Relaxed surfaces of AgVMoTeO8 (P-1)

Miller indices refer to the conventional cell with roughly a = 10.9 Å, b = 5.9 Å, c = 6.2 Å, alpha = 81.5°, beta = 106.3°, gamma = 85.1°. A slab's termination, or an adsorbate's site, needn't be the most stable one. Unless it was free, the lattice is the bulk crystal's, which may come from another functional.

A (10-1) slab with H2O added as an adsorbate (4 Ag, 2 H, 4 Mo, 33 O, 4 Te and 4 V atoms), relaxed in r2SCAN with the first 33 atoms held:
51
Lattice="5.8561 0 0 -1.8537 10.7963 0 0 0 26.225" pbc="T T F"
O -0.302 4.148 6.072
Ag 3.664 3.307 6.572
O 1.559 5.891 7.3
Mo 0.458 4.599 7.579
O 1.834 3.223 7.706
O -0.131 8.652 7.723
O 0.429 0.941 7.823
O 3.338 1.225 7.976
O 2.782 9.447 8.064
V 4.773 0.253 8.517
O -0.903 5.577 8.455
Te 3.083 7.373 8.77
Te 1.757 1.663 9.011
O -0.01 3.559 9.257
V 0.052 8.793 9.289
O 0.183 10.448 9.696
O 1.522 7.834 9.811
O 2.998 5.763 9.968
O 4.388 8.115 9.987
O 4.947 0.353 10.12
Mo 4.481 4.531 10.162
O 3.513 3.135 10.556
O -0.587 5.127 11.563
Ag 1.578 6.158 11.725
Ag 4.269 1.314 12
O 0.578 2.345 12.162
O 2.333 4.337 13.169
Mo 1.366 2.941 13.563
O 0.9 7.12 13.605
O -0.395 10.153 13.738
O 2.849 1.709 13.757
O 2.471 10.434 13.914
O 3.81 7.821 14.029
O -0.031 3.914 14.412
V 3.94 9.463 14.438
Te 4.039 5.75 14.677
Te 2.765 0.102 14.947
V 1.034 7.193 15.212
O 0.932 1.966 15.304
O 2.487 6.244 15.741
O 1.163 8.789 15.678
O 3.9 4.154 15.888
O -0.483 6.455 15.893
O 4.111 9.596 16.008
Mo -0.487 2.92 16.117
O 4.361 1.573 16.463
O 0.225 3.56 17.593
Ag 2.211 4.459 17.586
H 4.295 6.175 18.007
H 4.788 4.805 18.442
O 4.062 5.436 18.584

A (10-1) slab with NH3 added as an adsorbate (4 Ag, 3 H, 4 Mo, 1 N, 32 O, 4 Te and 4 V atoms), relaxed in r2SCAN with the first 33 atoms held:
52
Lattice="5.8561 0 0 -1.8537 10.7963 0 0 0 26.225" pbc="T T F"
O -0.302 4.148 6.072
Ag 3.664 3.307 6.572
O 1.559 5.891 7.3
Mo 0.458 4.599 7.579
O 1.834 3.223 7.706
O -0.131 8.652 7.723
O 0.429 0.941 7.823
O 3.338 1.225 7.976
O 2.782 9.447 8.064
V 4.773 0.253 8.517
O -0.903 5.577 8.455
Te 3.083 7.373 8.77
Te 1.757 1.663 9.011
O -0.01 3.559 9.257
V 0.052 8.793 9.289
O 0.183 10.448 9.696
O 1.522 7.834 9.811
O 2.998 5.763 9.968
O 4.388 8.115 9.987
O 4.947 0.353 10.12
Mo 4.481 4.531 10.162
O 3.513 3.135 10.556
O -0.587 5.127 11.563
Ag 1.578 6.158 11.725
Ag 4.269 1.314 12
O 0.578 2.345 12.162
O 2.333 4.337 13.169
Mo 1.366 2.941 13.563
O 0.9 7.12 13.605
O -0.395 10.153 13.738
O 2.849 1.709 13.757
O 2.471 10.434 13.914
O 3.81 7.821 14.029
O -0.031 3.914 14.417
V 3.938 9.458 14.439
Te 4.04 5.738 14.696
Te 2.764 0.1 14.945
V 1.038 7.195 15.211
O 0.925 1.956 15.294
O 2.484 6.246 15.743
O 1.166 8.794 15.682
O 3.921 4.168 15.927
O -0.479 6.464 15.896
O 4.111 9.588 16.012
Mo -0.474 2.926 16.128
O 4.378 1.583 16.494
O 0.286 3.549 17.589
Ag 2.17 4.535 17.793
H 4.137 6.344 18.001
H 4.736 4.913 18.493
N 3.944 5.546 18.6
H 3.919 5.869 19.56

A (10-1) slab (4 Ag, 4 Mo, 32 O, 4 Te and 4 V atoms), relaxed in r2SCAN with the first 33 atoms held:
48
Lattice="5.8561 0 0 -1.8537 10.7963 0 0 0 26.225" pbc="T T F"
O -0.302 4.148 6.072
Ag 3.664 3.307 6.572
O 1.559 5.891 7.3
Mo 0.458 4.599 7.579
O 1.834 3.223 7.706
O -0.131 8.652 7.723
O 0.429 0.941 7.823
O 3.338 1.225 7.976
O 2.782 9.447 8.064
V 4.773 0.253 8.517
O -0.903 5.577 8.455
Te 3.083 7.373 8.77
Te 1.757 1.663 9.011
O -0.01 3.559 9.257
V 0.052 8.793 9.289
O 0.183 10.448 9.696
O 1.522 7.834 9.811
O 2.998 5.763 9.968
O 4.388 8.115 9.987
O 4.947 0.353 10.12
Mo 4.481 4.531 10.162
O 3.513 3.135 10.556
O -0.587 5.127 11.563
Ag 1.578 6.158 11.725
Ag 4.269 1.314 12
O 0.578 2.345 12.162
O 2.333 4.337 13.169
Mo 1.366 2.941 13.563
O 0.9 7.12 13.605
O -0.395 10.153 13.738
O 2.849 1.709 13.757
O 2.471 10.434 13.914
O 3.81 7.821 14.029
V 3.941 9.476 14.436
O -0.003 3.91 14.463
Te 4.089 5.81 14.711
Te 2.764 0.102 14.955
V 1.073 7.22 15.209
O 0.901 1.901 15.275
O 2.507 6.246 15.748
O 1.213 8.821 15.662
O -0.439 6.529 15.902
O 4.011 4.248 16.015
O 4.127 9.62 16.002
Mo -0.468 2.875 16.145
O 4.291 1.578 16.421
Ag 2.183 4.168 17.153
O 0.292 3.33 17.652

A (10-1) slab (4 Ag, 4 Mo, 32 O, 4 Te and 4 V atoms), relaxed in HSE06+D4 with the first 33 atoms held:
48
Lattice="5.8561 0 0 -1.8537 10.7963 0 0 0 26.225" pbc="T T F"
O -0.302 4.148 6.072
Ag 3.664 3.307 6.572
O 1.559 5.891 7.3
Mo 0.458 4.599 7.579
O 1.834 3.223 7.706
O -0.131 8.652 7.723
O 0.429 0.941 7.823
O 3.338 1.225 7.976
O 2.782 9.447 8.064
V 4.773 0.253 8.517
O -0.903 5.577 8.455
Te 3.083 7.373 8.77
Te 1.757 1.663 9.011
O -0.01 3.559 9.257
V 0.052 8.793 9.289
O 0.183 10.448 9.696
O 1.522 7.834 9.811
O 2.998 5.763 9.968
O 4.388 8.115 9.987
O 4.947 0.353 10.12
Mo 4.481 4.531 10.162
O 3.513 3.135 10.556
O -0.587 5.127 11.563
Ag 1.578 6.158 11.725
Ag 4.269 1.314 12
O 0.578 2.345 12.162
O 2.333 4.337 13.169
Mo 1.366 2.941 13.563
O 0.9 7.12 13.605
O -0.395 10.153 13.738
O 2.849 1.709 13.757
O 2.471 10.434 13.914
O 3.81 7.821 14.029
O 0.007 3.911 14.441
V 3.939 9.466 14.415
Te 4.081 5.805 14.695
Te 2.765 0.107 14.923
O 0.905 1.916 15.249
V 1.065 7.212 15.189
O 1.19 8.796 15.636
O 2.506 6.246 15.71
O -0.441 6.514 15.866
O 4.011 4.243 15.967
O 4.108 9.607 15.962
Mo -0.465 2.887 16.101
O 4.31 1.6 16.377
Ag 2.214 4.216 17.197
O 0.285 3.347 17.589

A (10-1) slab with H2O added as an adsorbate (4 Ag, 2 H, 4 Mo, 33 O, 4 Te and 4 V atoms), relaxed in HSE06+D4 with the first 33 atoms held:
51
Lattice="5.8561 0 0 -1.8537 10.7963 0 0 0 26.225" pbc="T T F"
O -0.302 4.148 6.072
Ag 3.664 3.307 6.572
O 1.559 5.891 7.3
Mo 0.458 4.599 7.579
O 1.834 3.223 7.706
O -0.131 8.652 7.723
O 0.429 0.941 7.823
O 3.338 1.225 7.976
O 2.782 9.447 8.064
V 4.773 0.253 8.517
O -0.903 5.577 8.455
Te 3.083 7.373 8.77
Te 1.757 1.663 9.011
O -0.01 3.559 9.257
V 0.052 8.793 9.289
O 0.183 10.448 9.696
O 1.522 7.834 9.811
O 2.998 5.763 9.968
O 4.388 8.115 9.987
O 4.947 0.353 10.12
Mo 4.481 4.531 10.162
O 3.513 3.135 10.556
O -0.587 5.127 11.563
Ag 1.578 6.158 11.725
Ag 4.269 1.314 12
O 0.578 2.345 12.162
O 2.333 4.337 13.169
Mo 1.366 2.941 13.563
O 0.9 7.12 13.605
O -0.395 10.153 13.738
O 2.849 1.709 13.757
O 2.471 10.434 13.914
O 3.81 7.821 14.029
O -0.021 3.911 14.392
V 3.938 9.452 14.417
Te 4.037 5.746 14.661
Te 2.767 0.107 14.916
V 1.032 7.184 15.192
O 0.932 1.974 15.276
O 2.485 6.235 15.699
O 1.151 8.762 15.653
O 3.915 4.155 15.847
O -0.483 6.446 15.858
O 4.098 9.586 15.969
Mo -0.483 2.928 16.077
O 4.373 1.597 16.417
O 0.228 3.559 17.535
Ag 2.241 4.467 17.586
H 4.352 6.18 17.988
H 4.836 4.804 18.412
O 4.12 5.441 18.562

A (10-1) slab with NH3 added as an adsorbate (4 Ag, 3 H, 4 Mo, 1 N, 32 O, 4 Te and 4 V atoms), relaxed in HSE06+D4 with the first 33 atoms held:
52
Lattice="5.8561 0 0 -1.8537 10.7963 0 0 0 26.225" pbc="T T F"
O -0.302 4.148 6.072
Ag 3.664 3.307 6.572
O 1.559 5.891 7.3
Mo 0.458 4.599 7.579
O 1.834 3.223 7.706
O -0.131 8.652 7.723
O 0.429 0.941 7.823
O 3.338 1.225 7.976
O 2.782 9.447 8.064
V 4.773 0.253 8.517
O -0.903 5.577 8.455
Te 3.083 7.373 8.77
Te 1.757 1.663 9.011
O -0.01 3.559 9.257
V 0.052 8.793 9.289
O 0.183 10.448 9.696
O 1.522 7.834 9.811
O 2.998 5.763 9.968
O 4.388 8.115 9.987
O 4.947 0.353 10.12
Mo 4.481 4.531 10.162
O 3.513 3.135 10.556
O -0.587 5.127 11.563
Ag 1.578 6.158 11.725
Ag 4.269 1.314 12
O 0.578 2.345 12.162
O 2.333 4.337 13.169
Mo 1.366 2.941 13.563
O 0.9 7.12 13.605
O -0.395 10.153 13.738
O 2.849 1.709 13.757
O 2.471 10.434 13.914
O 3.81 7.821 14.029
O -0.022 3.91 14.395
V 3.937 9.448 14.418
Te 4.037 5.733 14.675
Te 2.766 0.105 14.913
V 1.034 7.185 15.191
O 0.926 1.968 15.269
O 2.483 6.237 15.699
O 1.153 8.765 15.658
O 3.932 4.166 15.879
O -0.479 6.452 15.859
O 4.098 9.578 15.973
Mo -0.475 2.933 16.085
O 4.385 1.602 16.438
O 0.271 3.544 17.537
Ag 2.17 4.527 17.782
H 4.159 6.312 17.933
H 4.739 4.89 18.464
N 3.959 5.537 18.557
H 3.946 5.89 19.504
